Relaxed structures: W(110) on HfN(001) (rock salt structure)

The metal film is strained to fit the substrate, and the learned potential PET-MAD placed it. DFT then relaxed the substrate's upper half and the film's two nearest planes, with the rest of the film rigid.

The substrate's slab alone (20 Hf and 20 N atoms), relaxed in r2SCAN+rVV10:
40
Lattice="3.1926 3.1926 0 -6.3852 9.5779 0 0 0 27.2058" pbc="T T F"
N 1.596 1.596 5.5
N -1.596 4.788 5.5
N 1.596 4.788 5.5
N -4.789 7.981 5.5
N -1.596 7.981 5.5
Hf 0 0 5.663
Hf 0 3.192 5.663
Hf -3.192 6.385 5.663
Hf 0 6.385 5.663
Hf -3.192 9.578 5.663
N 0 0 7.816
Hf 1.596 1.596 7.816
N 0 3.193 7.816
Hf -1.596 4.789 7.816
Hf 1.596 4.789 7.816
N -3.193 6.385 7.816
N 0 6.385 7.816
Hf -4.789 7.981 7.816
Hf -1.596 7.981 7.816
N -3.193 9.578 7.816
Hf 0 0 10.076
N 1.596 1.596 10.098
Hf 0 3.193 10.076
N -1.596 4.789 10.098
N 1.596 4.789 10.098
Hf -3.193 6.385 10.076
Hf 0 6.385 10.076
N -4.789 7.981 10.098
N -1.596 7.981 10.098
Hf -3.193 9.578 10.076
Hf 1.596 1.596 12.247
Hf -1.596 4.789 12.247
Hf 1.597 4.789 12.247
Hf -4.789 7.981 12.247
Hf -1.596 7.981 12.247
N 0 0 12.399
N 0 3.192 12.399
N -3.193 6.385 12.399
N 0 6.385 12.399
N -3.192 9.578 12.399

The strained film alone (28 W atoms), relaxed in r2SCAN+rVV10:
28
Lattice="3.1926 3.1926 0 -6.3852 9.5779 0 0 0 27.2058" pbc="T T F"
W 1.006 2.255 14.816
W -1.274 4.535 14.816
W 1.462 4.991 14.816
W -3.555 6.815 14.816
W -0.818 7.272 14.816
W -5.835 9.096 14.816
W -3.099 9.552 14.816
W -0.139 3.403 16.948
W 2.598 3.859 16.948
W -2.419 5.683 16.948
W 0.317 6.14 16.948
W -4.7 7.964 16.948
W -1.963 8.42 16.948
W -4.243 10.7 16.948
W 1 2.262 19.159
W -1.281 4.542 19.159
W 1.456 4.998 19.159
W -3.561 6.822 19.159
W -0.824 7.279 19.159
W -5.841 9.103 19.159
W -3.105 9.559 19.159
W -0.14 3.402 21.394
W 2.596 3.858 21.394
W -2.421 5.682 21.394
W 0.316 6.138 21.394
W -4.701 7.963 21.394
W -1.965 8.419 21.394
W -4.245 10.699 21.394
